Relaxed structures from a DFT study of one Nb atom on free-standing monolayer 1H-WS2 with one W vacancy

They can include metastable forms and reference structures, such as a clean host or a free molecule. Learned potentials proposed many of the starting structures, and made any amorphous part.

A slab (NbS54W26, net moment 3 μB), relaxed in r2SCAN+rVV10:
81
Lattice="14.2655 8.2362 0 -14.2655 8.2362 0 0 0 17" pbc="T T F"
S 3.172 1.83 6.939
S -0.001 1.883 6.916
S -7.919 4.57 6.936
S -4.753 4.578 6.936
S -1.588 4.589 6.938
S 1.586 4.589 6.938
S 4.751 4.578 6.936
S 7.916 4.57 6.936
S -9.495 7.318 6.937
S -6.334 7.316 6.934
S -3.172 7.325 6.934
S -0.001 7.331 6.936
S 3.17 7.325 6.935
S 6.331 7.316 6.934
S 9.493 7.318 6.937
S -7.93 10.062 6.937
S -4.762 10.064 6.936
S -1.585 10.067 6.936
S 1.583 10.068 6.937
S 4.76 10.064 6.937
S 7.927 10.062 6.937
S 11.091 10.067 6.939
S -3.194 12.796 6.933
S -0.001 12.821 6.948
S 3.191 12.796 6.933
S -1.624 15.531 6.929
S 1.622 15.531 6.928
Nb -0.001 0.031 8.5
W -4.755 2.749 8.5
W 4.752 2.75 8.5
W -1.597 2.757 8.5
W 1.595 2.757 8.5
W -9.5 5.488 8.5
W -6.338 5.488 8.5
W -3.17 5.499 8.5
W -0.001 5.506 8.5
W 3.168 5.499 8.5
W 6.336 5.488 8.5
W 9.497 5.488 8.5
W -11.084 8.229 8.5
W -7.912 8.229 8.5
W -4.756 8.236 8.5
W -1.59 8.239 8.5
W 1.588 8.239 8.5
W 4.754 8.236 8.5
W 7.91 8.229 8.5
W 11.082 8.23 8.5
W -6.349 10.977 8.5
W -3.174 10.973 8.5
W -0.001 10.989 8.5
W 3.172 10.973 8.5
W 6.347 10.977 8.5
W -1.626 13.706 8.5
W 1.624 13.706 8.5
S 3.172 1.83 10.061
S -0.001 1.883 10.084
S -7.919 4.571 10.064
S -4.753 4.578 10.064
S -1.588 4.589 10.062
S 1.585 4.589 10.062
S 4.751 4.578 10.064
S 7.916 4.57 10.065
S -9.495 7.318 10.063
S -6.334 7.316 10.066
S -3.172 7.325 10.066
S -0.001 7.331 10.064
S 3.17 7.325 10.066
S 6.331 7.316 10.066
S 9.493 7.318 10.063
S -7.93 10.062 10.063
S -4.762 10.064 10.064
S -1.585 10.067 10.064
S 1.583 10.068 10.064
S 4.76 10.064 10.064
S 7.927 10.062 10.063
S 11.091 10.067 10.061
S -3.194 12.796 10.068
S -0.001 12.821 10.053
S 3.192 12.796 10.068
S -1.624 15.531 10.072
S 1.622 15.531 10.072
